Relaxed structures: Al3Ca on amorphous HfSiO4

The learned potential PET-MAD made the oxide and the electrode by melting and quenching. DFT then relaxed the atoms toward forces of 0.1 eV/Å.

A periodic stack of oxide and electrode (Al39Ca13Hf19O76Si19), relaxed in r2SCAN:
166
Lattice="10.5 0 0 0 10.5 0 0 0 26.6999" pbc="T T T"
Si 10.362 1.954 0.249
O 2.216 9.432 0.243
O 7.192 7.712 0.399
Hf 9.242 8.822 0.386
O 9.783 7.022 0.858
O 5.179 9.602 0.857
O 4.125 7.058 1.207
O 5.982 5.194 1.345
Si 6.475 8.768 1.395
O 7.558 10.011 1.351
Hf 6.137 1.13 1.456
O 3.386 4.474 1.588
O 3.224 1.313 1.75
O 0.021 1.795 1.841
O 10.22 9.714 1.808
Hf 1.623 0.019 1.874
Si 4.455 5.648 1.88
O 8.803 4.863 1.987
Si 9.681 6.205 2.245
O 7.778 1.954 2.444
Hf 7.185 3.972 2.579
O 5.418 2.657 2.673
Hf 3.474 2.884 2.778
O 6.421 8.213 2.901
O 0.596 5.958 2.965
O 2.556 9.245 3.053
O 8.868 7.181 3.296
Hf 9.267 0.77 3.393
O 4.484 5.751 3.507
O 0.806 0.59 3.91
Si 7.733 8.164 3.906
O 8.319 9.637 4.093
O 6.957 4.839 4.272
O 2.677 2.33 4.498
Si 2.535 8.878 4.628
Hf 0.727 6.18 4.93
Si 3.955 6.277 4.962
O 3.792 7.886 4.97
Si 1.813 1.103 5.1
O 9.08 1.685 5.089
O 9.791 4.695 5.114
O 1.163 8.134 5.077
O 7.186 7.391 5.221
O 2.557 5.549 5.285
Si 6.732 5.862 5.497
O 2.721 10.278 5.488
O 5.174 5.844 5.987
O 1.082 1.488 6.498
Si 9.267 5.086 6.584
O 7.619 5.31 6.756
O 10.082 6.482 6.769
Hf 9.661 1.943 6.965
O 9.618 3.903 7.629
Ca 10.063 8.462 7.844
Al 5.574 1.753 8.037
Al 7.738 0.048 8.191
Ca 2.544 0.576 8.387
Ca 5.998 4.918 8.63
Al 7.126 8.181 9.55
Al 10.169 1.07 9.667
Al 7.583 2.187 9.758
Ca 10.089 4.596 9.869
Al 1.756 7.577 9.973
Al 5.586 0.047 10.167
Al 2.95 4.978 10.206
Al 4.614 7.124 10.445
Al 4.553 2.596 10.528
Al 9.635 7.696 10.859
Al 8.297 10.142 11.02
Al 1.791 2.633 11.139
Al 3.374 9.272 11.238
Al 7.27 6.419 11.483
Al 7.255 3.868 11.666
Al 9.349 2.172 11.92
Al 4.791 4.924 12.23
Ca 0.662 10.062 12.239
Al 6.629 1.377 12.343
Ca 5.991 8.821 12.882
Ca 1.66 6.069 12.963
Al 9.282 4.686 13.241
Al 8.984 7.58 13.422
Ca 3.755 1.759 13.615
Al 0.593 2.651 13.82
Al 3.007 8.899 14.008
Al 6.9 5.896 14.158
Ca 8.632 0.443 14.65
Al 6.809 3.186 14.589
Al 4.441 4.856 14.935
Al 1.262 0.335 15.15
Al 0.478 8.327 15.279
Al 4.724 7.548 15.59
Al 7.45 8.162 15.73
Al 9.32 3.723 15.816
Al 9.411 6.305 15.809
Al 2.04 3.689 15.982
Al 2.242 6.45 16.102
Al 4.952 2.714 16.507
Al 2.706 9.074 16.759
Al 2.823 1.295 16.992
Al 0.14 1.865 17.019
Al 7.704 2.123 17.151
Ca 6.727 5.256 17.248
Ca 5.582 10.289 17.613
Ca 9.38 9.757 18.163
O 6.194 6.587 18.964
O 7.213 9.343 19.37
Ca 10.24 3.506 19.527
Si 6.886 7.784 19.768
O 4.757 0.19 19.868
O 2.886 6.333 20.373
O 5.724 4.331 20.514
O 8.237 7.187 20.478
O 10.11 9.099 20.545
Hf 4.827 6.145 20.651
O 8.377 3.484 20.841
O 2.11 10.464 20.828
Si 3.569 0.618 20.88
O 0.201 6.585 20.95
O 5.688 8.03 20.862
Hf 6.379 10.252 21.143
Si 6.758 3.372 21.242
O 1.376 4.34 21.164
Si 9.584 7.713 21.169
O 6.67 1.718 21.286
O 3.402 2.195 21.264
Si 1.647 5.93 21.317
O 0.295 1.949 21.722
Hf 0.429 10.365 21.926
O 4.411 10.49 22.269
Hf 8.862 2.248 22.423
Hf 2.014 2.906 22.464
O 4.723 6.036 22.572
O 9.335 7.962 22.826
O 6.959 9.225 22.774
O 6.905 3.594 22.866
O 1.925 6.356 22.869
O 1.262 9.078 23.323
O 2.391 1.093 23.604
Si 7.931 8.392 23.695
Si 3.952 0.532 23.753
O 9.879 3.427 23.751
O 2.819 4.022 23.836
O 10.261 0.539 24.011
O 7.845 1.538 24.17
O 4.939 1.674 24.226
Hf 3.732 5.74 24.18
Hf 0.756 7.282 24.3
O 7.563 7.03 24.421
Hf 6.317 2.978 24.726
Si 8.867 0.494 24.828
O 10.207 5.735 24.93
O 3.663 9.863 24.853
O 8.268 9.462 24.964
Si 9.538 4.279 25.085
Hf 1.533 10.246 25.091
O 5.277 4.655 25.154
O 2.472 7.1 25.3
O 5.031 7.158 25.299
O 7.907 4.42 25.418
O 0.129 8.768 25.618
Hf 6.624 6.082 25.875
O 9.188 0.883 26.378
O 1.214 1.247 26.399
O 10.109 3.427 26.371
Hf 3.804 8.32 26.43
O 6.354 2.152 26.628

A periodic stack of oxide and electrode (Al39Ca13Hf19O76Si19), relaxed in r2SCAN:
166
Lattice="10.5 0 0 0 10.5 0 0 0 26.2803" pbc="T T T"
O 9.109 0.876 0.225
O 2.613 10.385 0.16
O 1.432 4.384 0.304
O 3.949 5.206 0.34
O 1.979 7.454 0.36
O 5.296 0.75 0.585
O 3.432 2.591 0.819
Si 2.877 4.144 0.933
O 7.572 8.773 1.071
Hf 1.342 9.241 1.115
Hf 5.76 9.347 1.198
Hf 8.709 7.215 1.462
Si 9.734 1.373 1.622
O 9.92 2.976 1.571
O 5.998 3.733 1.816
O 9.754 5.426 1.935
O 0.615 0.597 2.049
Hf 4.98 2.102 2.176
O 7.152 6.16 2.153
O 10.118 8.402 2.487
O 2.938 4.252 2.565
O 4.79 8.348 2.607
O 8.713 1.15 2.859
Si 6.63 4.802 2.872
O 6.173 0.372 3.025
O 2.385 9.357 3.084
Hf 9.828 4.104 3.391
O 3.576 1.35 3.603
O 7.88 4.068 3.623
Si 3.719 8.625 3.729
Si 7.652 0.331 3.754
Hf 1.688 0.679 3.937
O 1.133 2.723 3.925
Si 2.154 4.051 3.95
O 5.52 5.165 4.026
Si 9.721 8.821 4.034
O 8.141 9.298 3.992
O 1.053 5.226 4.143
O 3.23 7.333 4.584
O 0.001 10.103 4.638
O 9.923 7.502 4.94
O 4.381 9.656 4.854
Hf 5.316 1.399 4.969
O 7.329 1.14 5.13
O 3.274 3.965 5.095
Si 4.801 4.538 5.33
O 9.62 4.364 5.519
O 5.617 3.256 5.928
O 2.135 10.463 5.871
Hf 0.099 5.996 6.023
Si 3.379 6.931 6.165
O 4.565 5.827 6.33
Si 3.587 9.874 6.321
Ca 7.905 3.286 6.513
O 1.996 6.317 6.748
O 4.476 0.586 6.88
O 3.641 8.36 6.947
Ca 0.15 10.022 7.15
Al 9.319 7.239 8.224
Al 7.165 5.819 8.756
Ca 5.217 0.568 8.962
Al 7.861 9.239 9.031
Al 8.522 1.339 9.302
Ca 1.861 6.42 9.32
Al 9.487 4.706 9.422
Al 2.071 9.816 9.754
Al 6.588 3.307 9.905
Al 6.029 7.64 10.125
Al 3.773 3.533 10.161
Ca 0.846 2.294 10.351
Al 10.029 9.658 10.691
Al 8.973 7.211 10.796
Al 3.888 8.567 11.18
Al 3.607 0.931 11.368
Al 4.287 5.775 11.499
Al 7.2 5.409 11.575
Al 8.524 2.892 11.751
Al 10.419 5.05 12.01
Ca 6.877 10.108 12.118
Al 1.685 9.669 12.522
Al 2.424 3.862 12.64
Al 2.049 6.764 12.662
Al 9.821 0.617 12.934
Ca 5.464 3.108 12.862
Ca 9.655 7.803 13.737
Al 3.025 1.146 13.873
Al 4.411 8.575 13.898
Al 6.221 6.287 13.959
Al 8.532 4.666 14.051
Al 0.527 2.593 14.218
Al 7.917 2.08 14.316
Al 3.708 5.346 14.515
Al 5.473 0.594 14.867
Al 0.848 5.248 15.022
Al 2.083 7.651 15.229
Al 0.926 10.485 15.235
Al 6.885 8.605 15.375
Al 8.779 10.433 15.517
Al 6.152 4.155 15.868
Al 3.301 9.808 16.122
Al 7.929 6.162 16.162
Ca 3.157 2.799 16.275
Al 6.983 1.649 16.896
Ca 4.736 6.928 16.965
Ca 9.53 3.312 17.061
Al 5.627 9.925 17.34
Ca 10.326 7.551 17.563
O 0.428 1.225 19.192
O 0.279 9.01 19.163
O -0.001 3.783 19.496
O 10.211 6.416 19.778
Si 10.322 10.376 19.93
O 2.506 2.722 20.038
Ca 6.645 0.754 20.096
Si 0.863 2.503 20.111
O 8.032 4.771 20.076
O 5.302 2.9 20.206
Si 9.623 4.996 20.291
O 8.75 10.498 20.328
Si 3.892 2.364 20.866
O 4.078 0.748 21.024
Hf 6.255 4.546 20.968
Hf 0.578 7.929 20.971
O 4.858 5.899 21.104
O 0.495 10.061 21.396
O 2.745 8.454 21.459
O 0.367 2.174 21.589
O 9.904 4.8 21.888
O 1.577 6.153 21.93
Hf 8.93 9.4 22.248
O 6.976 0.133 22.288
O 3.928 3.055 22.315
Hf 3.511 6.764 22.311
Hf 3.641 9.942 22.464
O 7.593 7.854 22.568
O 6.754 4.236 22.787
Si 0.712 5.062 22.8
O 4.925 8.267 22.945
O 1.685 3.788 22.968
O 10.389 8.133 23.048
Hf 0.9 1.77 23.432
O 2.291 0.303 23.532
Si 6.417 7.936 23.655
Si 6.55 0.252 23.831
O 9.734 0.465 23.785
Si 3.403 3.641 23.768
O 3.647 5.292 23.826
O 4.923 0.45 23.948
O 2.514 7.593 24.092
O 0.295 5.507 24.297
O 6.107 6.572 24.515
O 6.812 9.289 24.544
O 7.415 1.412 24.603
O 2.49 2.535 24.655
O 4.8 3.223 24.703
Hf 6.349 4.543 24.673
O 10.023 2.67 24.836
Hf 0.526 7.576 24.833
Si 9.012 1.362 24.962
Hf 3.74 1.178 25.551
Hf 3.623 6.908 25.648
O 7.983 4.26 25.655
O 9.504 6.632 26.02
O 0.058 9.12 25.957
O 4.755 8.376 26.124
Hf 9.944 4.562 26.201

A periodic stack of oxide and electrode (Al39Ca13Hf19O76Si19), relaxed in r2SCAN:
166
Lattice="10.5 0 0 0 10.5 0 0 0 26.5957" pbc="T T T"
Hf 1.191 2.3 0.099
O 5.491 9.682 0.206
O 9.809 1.916 0.367
O 3.193 5.546 0.389
Hf 10.106 6.23 0.679
O 1.075 7.61 0.838
Si 1.956 8.958 0.826
O 8 9.892 1.048
O 5.369 7.122 1.163
Si 4.992 8.693 1.397
O 8.705 7.188 1.532
O 3.388 8.745 1.6
O 1.101 10.133 1.619
O 2.109 2.442 1.869
Hf 4.274 5.722 1.93
O 7.525 2.806 1.954
O 4.672 3.552 2.099
O 0.191 4.862 2.069
O 4.265 1.049 2.749
Si 3.465 2.421 2.683
Si 6.222 3.409 2.728
Hf 8.028 8.687 2.65
O 5.91 9.045 2.694
O 6.407 5.049 2.996
Si 0.421 10.263 3.115
O 10.122 1.146 3.309
O 3.127 6.316 3.404
O 9.867 9.05 3.441
Si 10.461 4.82 3.648
Hf 8.348 1.776 3.926
O 8.856 4.684 3.946
O 7.524 0.002 3.954
O 6.244 2.468 4.023
Hf 5.431 0.15 4.109
O 3.237 3.066 4.15
Si 7.486 5.589 4.206
O 7.824 7.157 4.162
O 1.605 10.113 4.207
O 0.567 6.231 4.277
O 0.722 3.662 4.511
O 4.091 9.221 4.514
Si 2.16 6.412 4.692
Si 2.666 9.38 5.179
Si 2.174 3.571 5.26
O 2.1 7.829 5.491
Ca 9.719 7.859 5.55
O 2.586 5.148 5.65
O 6.822 5.075 5.562
O 8.281 2.301 5.762
O 5.146 0.729 5.927
O 2.418 2.751 6.609
O 2.64 10.127 6.608
Hf 6.951 3.443 6.677
Hf 3.802 1.253 7.235
O 5.186 2.877 7.433
Al 10.457 5.754 7.978
Ca 3.388 4.498 8.054
Al 9.399 9.863 8.205
Ca 1.828 8.67 8.257
Al 8.228 7.435 8.54
Al 8.62 3.966 8.912
Al 6.23 5.657 9.268
Al 4.561 10.073 9.529
Ca 5.943 2.37 9.62
Al 7.18 9.766 9.752
Al 0.719 0.48 10.097
Al 8.789 1.354 10.106
Al 4.061 7.404 10.14
Al 1.714 5.963 10.201
Al 2.989 1.961 10.251
Al 9.501 6.09 10.388
Al 9.527 8.766 10.756
Al 6.906 7.383 11.174
Al 2.691 9.749 11.285
Al 7.498 4.689 11.401
Ca 0.131 3.425 11.545
Ca 4.264 4.587 11.938
Al 4.79 0.946 12.316
Al 7.33 2.21 12.322
Al 2.147 7.41 12.357
Al 4.752 8.359 12.591
Al 2.216 1.645 12.828
Al 0.483 9.833 12.849
Ca 7.598 9.774 13.076
Ca 9.556 6.718 13.29
Al 9.706 1.5 14.055
Al 7.664 4.187 14.097
Al 6.399 6.685 14.153
Al 2.304 4.131 14.349
Al 3.624 6.629 14.575
Al 6.453 1.896 14.901
Al 3.764 1.994 14.985
Al 1.449 8.213 14.958
Al 10.293 4.092 15.164
Al 5.104 4.377 15.164
Al 1.629 0.487 15.337
Ca 4.724 9.554 15.626
Al 7.874 7.989 15.887
Al 8.164 0.228 16.015
Al 10.188 6.673 16.169
Al 10.162 1.853 16.642
Al 5.365 6.619 16.735
Ca 7.925 4.664 17.032
Ca 2.277 5.37 17.251
Ca 0.024 9.288 17.654
O 1.848 5.544 19.484
Ca 5.422 6.651 19.84
O 0.543 8.188 19.819
O 3.513 0.232 20.189
O 9.823 5.943 20.194
Si 0.817 6.573 20.208
O 6.228 9.91 20.272
O 2.04 2.496 20.411
O 8.88 9.662 20.378
O 0.866 0.08 20.599
Si 2.213 0.965 20.849
O 6.597 4.965 20.947
O 7.391 7.515 20.89
Si 10.399 9.308 20.892
Si 4.723 9.939 20.944
Si 7.474 9.135 21.023
O 4.338 8.368 21.071
Hf 2.435 4.263 21.251
O 3.905 5.691 21.343
Hf 8.371 5.728 21.505
O 1.595 6.72 21.68
O 8.757 3.871 22.257
O 4.826 0.132 22.395
Hf 5.286 4.39 22.407
O 10.182 8.706 22.36
O 2.386 1.009 22.523
O 8.125 1.159 22.485
Hf 3.557 7.302 22.634
O 7.157 9.298 22.649
O 0.002 1.967 22.763
O 10.119 5.847 22.844
Si 8.963 2.425 22.917
O 6.147 2.719 23.016
O 1.966 3.619 23.192
O 2.21 8.827 23.189
O 5.205 6.328 23.316
Hf 6.398 0.866 23.448
Si 1.459 2.073 23.384
Hf 0.64 7.387 23.539
O 7.727 6.134 23.573
Hf 6.516 7.787 23.851
O 2.377 6.37 24.119
O 4.663 8.677 24.088
Hf 3.239 10.141 24.282
O 4.446 4.046 24.407
Hf 9.154 5.013 24.407
O 8.762 2.916 24.5
O 4.614 1.225 24.719
O 1.603 1.389 24.842
O 10.17 6.645 25.231
Hf 2.688 4.761 25.258
O 7.283 0.64 25.384
Si 4.689 2.721 25.395
O 7.335 8.473 25.464
O 0.876 4.084 25.824
O 2.358 9.525 25.951
O 3.279 2.898 26.189
O 6.059 2.948 26.192
Si 7.078 9.824 26.334
O 8.678 4.702 26.398
Hf 8.088 2.737 26.482

A periodic stack of oxide and electrode (Al39Ca13Hf19O76Si19), relaxed in r2SCAN:
166
Lattice="10.5 0 0 0 10.5 0 0 0 26.2547" pbc="T T T"
Hf 2.951 5.734 0.022
O 4.929 5.829 0.107
O 8.621 2.355 0.151
Si 10.207 2.128 0.253
O 3.098 3.767 0.294
O 10.459 0.521 0.408
O 8.695 6.695 0.453
O 2.967 0.175 0.656
O 6.036 2.924 0.82
Hf 4.265 1.994 0.862
O 0.958 5.25 0.933
Hf 10.482 6.94 1.139
Si 7.571 2.954 1.224
O 6.196 7.735 1.431
O 9.165 8.955 1.387
O 0.247 2.709 1.695
O 8.165 4.347 1.696
O 1.126 9.046 1.733
Si 10.288 10.052 1.677
Si 2.64 9.772 1.984
O 3.032 5.909 2.095
O 5.383 0.687 2.17
Hf 1.999 3.913 2.19
Hf 7.65 6.208 2.236
O 3.76 8.679 2.234
O 3.14 2.372 2.431
O 7.78 1.928 2.582
O 9.592 6.404 2.937
O 10.053 0.315 3.09
Si 6.404 1.238 3.28
O 2.338 0.031 3.404
Hf 5.323 8.576 3.431
Hf 9.785 2.587 3.627
O 0.547 4.191 3.734
O 6.726 5.174 3.692
Si 3.168 6.136 3.715
O 7.323 7.738 3.74
O 3.032 4.532 4.114
O 4.505 6.91 4.142
O 6.882 10.343 4.062
O 1.764 6.792 4.253
O 5.924 2.253 4.398
O 8.631 3.68 4.814
Hf 0.079 5.951 4.82
O 4.382 9.638 4.811
Si 3.044 0.017 4.919
O 0.549 1.829 4.987
O 9.737 8.195 5.029
Hf 0.068 10.228 5.024
Si 7.386 4.703 5.06
Si 8.167 7.717 5.134
O 3.366 1.521 5.477
Hf 2.092 3.342 5.506
O 8.323 6.114 5.563
O 8.829 0.37 5.745
Si 7.308 10.341 5.687
O 1.829 9.9 5.809
O 7.309 8.731 6.084
O 6.36 4.237 6.208
Hf 5.2 2.451 6.286
O 0.752 4.675 6.264
O 6.235 0.581 6.604
O 3.659 3.723 6.647
Ca 4.949 5.183 7.933
Ca 10.212 4.616 8.369
Ca 6.087 9.867 8.677
Al 10.457 7.607 9.23
Al 5.87 2.452 9.288
Al 2.53 6.967 9.518
Al 7.779 7.047 9.597
Al 2.421 4.155 9.992
Al 1.369 9.885 9.999
Al 8.419 1.786 10.095
Al 8.843 9.614 10.15
Al 0.755 2.053 10.301
Al 3.592 1.475 10.538
Al 7.46 4.466 10.494
Al 5.175 6.856 10.469
Al 3.969 9.229 10.804
Al 4.823 4.011 11.158
Al 0.523 5.66 11.243
Al 6.719 8.73 11.691
Al 9.228 7.617 11.92
Al 9.45 3.368 11.974
Al 3.172 5.975 12.146
Al 1.519 8.2 12.117
Ca 6.23 1.355 12.478
Al 3.162 0.038 12.959
Ca 10.106 0.214 13.007
Ca 2.275 3.135 13.212
Al 4.521 8.233 13.338
Ca 6.401 5.691 13.474
Al 7.977 8.456 14.216
Al 8.528 2.844 14.431
Ca 10.362 6.028 14.464
Al 3.46 5.945 14.743
Al 2.061 8.472 14.711
Al 1.833 0.556 15.244
Al 4.775 10.389 15.167
Al 7.701 0.346 15.436
Al 6.087 2.543 15.764
Al 0.235 2.51 15.958
Al 7.712 4.658 16.116
Al 4.887 7.722 16.084
Al 2.101 4.266 16.331
Al 3.577 2.053 16.499
Al 7.534 7.264 16.479
Al 2.157 6.937 16.848
Ca 10.188 9.111 16.776
Al 8.456 2.256 17.211
Al 3.032 9.722 17.19
Ca 4.822 4.788 17.71
Ca 6.123 10.073 17.976
Ca 10.212 5.175 18.176
Ca 1.233 1.662 19.065
O 10.235 8.71 19.128
O 4.569 3.489 19.842
O 6.274 1.38 19.967
O 7.886 9.931 19.956
Si 9.475 9.765 20.194
O 1.462 3.615 20.4
O 0.234 6.267 20.351
Si 0.482 7.866 20.385
O 10.389 0.5 20.472
Si 5.834 2.828 20.611
Si 6.768 0.156 20.93
O 2.619 1.169 21.002
O 7.062 3.809 20.953
O 1.744 8.576 21.02
O 5.521 9.599 21.001
Hf 3.193 2.977 21.433
O 9.694 8.547 21.388
O 2.95 5.298 21.744
Hf 0.865 4.859 21.812
O 5.146 2.523 22.101
Hf 1.748 10.333 22.224
O 4.378 7.538 22.268
O 7.299 0.563 22.363
O 7.023 8.097 22.449
Si 5.529 8.67 22.362
O 10.12 3.601 22.763
Si 3.918 6.074 22.779
Hf 6.914 4.296 22.892
Hf 8.816 7.475 22.951
O 2.013 3.336 23.114
O 8.306 5.633 23.072
O 0.479 6.667 23.111
O 0.525 1.033 23.197
O 5.186 5.217 23.203
Si 0.6 2.589 23.588
O 5.164 9.69 23.603
O 1.98 8.861 23.82
Hf 6.399 1.062 24.121
O 2.892 6.302 24.101
Si 1.539 7.343 24.14
O 7.102 2.871 24.164
O 9.257 8.448 24.556
Hf 3.586 10.007 24.839
O 4.606 1.226 25.165
O 0.45 2.712 25.215
O 6.5 7.664 25.16
O 7.32 0.007 25.464
O 1.265 7.197 25.724
O 3.981 8.149 25.843
Hf 7.961 8.727 25.955
Si 5.356 7.376 26.251

A periodic stack of oxide and electrode (Al39Ca13Hf19O76Si19), relaxed in r2SCAN:
166
Lattice="10.5 0 0 0 10.5 0 0 0 27.4404" pbc="T T T"
Hf 8.222 5.932 0.167
O 1.178 9.869 0.245
O 9.722 2.69 0.282
O 6.869 4.519 0.536
O 4.101 8.278 0.525
Si 5.566 3.638 0.834
O 4.167 4.553 0.976
O 9.079 10.401 1.271
O 7.167 7.183 1.607
Hf 0.809 6.46 1.678
Hf 7.489 9.143 1.732
O 2.925 6.437 1.817
Si 1.445 9.877 1.851
Hf 9.598 1.772 1.955
O 5.687 9.758 2.045
O 9.267 5.679 2.109
Si 4.302 8.881 2.062
O 5.576 2.899 2.26
O 1.64 4.371 2.274
Si 3.168 4.891 2.295
O 0.57 8.573 2.331
O 2.969 9.755 2.328
O 0.863 0.772 2.526
O 7.847 1.889 2.774
O 4.504 7.848 3.306
Si 6.719 2.85 3.422
O 8.5 8.481 3.417
Hf 7.68 6.317 3.503
O 10.254 2.81 3.601
O 7.217 4.384 3.697
O 3.871 4.66 3.724
Hf 0.12 4.874 3.804
O 1.091 6.672 3.858
Hf 10.351 8.184 4.253
O 3.08 1.547 4.487
Hf 1.167 1.63 4.512
O 6.148 2.092 4.734
O 1.095 9.835 4.653
O 9.245 6.308 4.833
O 1.661 3.991 5.064
O 6.554 7.053 5.109
Si 3.21 4.522 5.252
Hf 4.675 7.605 5.253
O 4.311 9.696 5.463
Hf 4.55 1.602 5.718
O 3.496 6.021 5.878
O 4.011 3.446 6.163
O 0.497 1.022 6.312
O 10.148 8.75 6.313
Si 0.809 9.925 6.29
Ca 8.31 7.128 6.835
Si 3.797 9.639 7.041
O 2.154 9.589 7.145
O 4.369 8.163 7.385
O 4.434 0.549 7.587
Ca 3.69 6.278 8.463
Al 6.506 4.944 8.998
Al 8.703 6.307 9.756
Ca 5.603 1.069 9.924
Al 0.873 5.787 10.053
Al 8.309 3.615 10.404
Al 0.424 3.28 10.912
Al 4.661 4.257 10.922
Al 7.47 8.754 10.851
Al 10.163 8.051 11.218
Ca 9.173 0.798 11.806
Al 6.806 5.78 11.753
Al 2.41 7.437 11.819
Al 3.526 10.114 11.973
Al 5.247 7.943 12.229
Al 9.497 5.543 12.274
Al 2.228 4.674 12.464
Al 6.907 3.014 12.595
Al 4.222 2.182 12.674
Al 1.57 1.689 12.796
Al 0.955 9.484 13.025
Al 6.325 0.01 13.053
Al 8.419 8.1 13.359
Al 4.782 4.785 13.6
Al 10.389 3.571 13.777
Al 3.276 8.501 14.209
Ca 0.79 6.68 14.911
Al 5.904 8.385 14.946
Al 8.459 2.144 14.96
Al 5.749 2.556 15.032
Ca 7.485 5.293 15.021
Al 9.504 10.149 15.015
Al 4.291 0.327 15.072
Al 1.633 0.023 15.396
Ca 2.646 3.294 15.499
Al 4.205 6.277 15.758
Al 8.576 7.933 16.066
Al 9.997 3.994 16.406
Ca 6.933 0.036 16.932
Al 3.576 8.66 16.922
Al 10.3 1.481 16.965
Al 6.182 7.304 17.381
Al 2.972 0.655 17.556
Al 4.908 2.385 17.693
Al 2.415 6.303 17.819
Ca 0.512 9.272 18.08
Al 4.797 5.017 18.303
Ca 9.487 6.153 18.407
Ca 7.82 3.113 18.58
Ca 1.821 3.324 18.941
O 8.576 7.689 19.836
Ca 4.421 9.527 19.93
O 8.015 4.917 20.142
Hf 6.634 6.682 20.174
O 10.289 9.677 20.31
O 4.781 7.386 20.586
O 1.398 1.838 21.012
O 9.041 2.619 21.032
O 3.185 3.671 21.014
Si 9.296 8.546 20.985
Hf 3.674 5.767 21.064
Hf 10.17 0.947 21.283
O 3.946 1.008 21.359
Si 8.741 4.195 21.416
Si 2.869 2.217 21.599
O 1.881 6.335 21.632
O 10.147 4.958 21.695
O 8.32 9.567 21.873
O 10.139 7.622 21.991
O 7.083 7.344 22.058
Si 0.438 6.252 22.327
O 5.733 9.636 22.536
O 7.772 4.253 22.713
Si 7.119 8.781 22.743
O 4.657 5.805 22.806
O 6.513 1.933 22.938
O 0.14 0.276 23.066
Hf 4.966 0.828 23.129
O 2.967 2.147 23.272
Si 6.993 3.271 23.742
O 0.503 6.133 23.929
O 2.961 4.546 24.18
Si 4.506 5.108 24.246
O 5.619 3.907 24.308
O 7.508 8.793 24.324
Si 2.367 3.105 24.511
Si 0.563 10.283 24.548
O 0.774 3.095 24.571
O 2.164 10.254 24.775
O 8.016 2.865 24.923
O 4.719 0.838 25.11
O 0.005 8.798 25.118
O 5.265 8.737 25.63
O 10.181 0.685 25.652
O 4.554 5.848 25.676
Hf 9.729 3.11 25.811
Hf 0.533 6.767 25.765
Si 6.834 8.389 25.764
O 2.98 2.627 25.922
O 2.407 7.719 25.953
Hf 3.489 9.473 26.142
O 9.55 5.093 26.229
O 7.218 6.885 26.189
Si 4.208 1.696 26.415
Hf 9.789 9.604 26.943
O 7.638 9.266 26.963
O 5.362 2.597 27.066
O 1.553 5.653 27.149
Hf 3.419 6.447 27.189
O 3.69 0.524 27.372
O 9.871 7.508 27.393
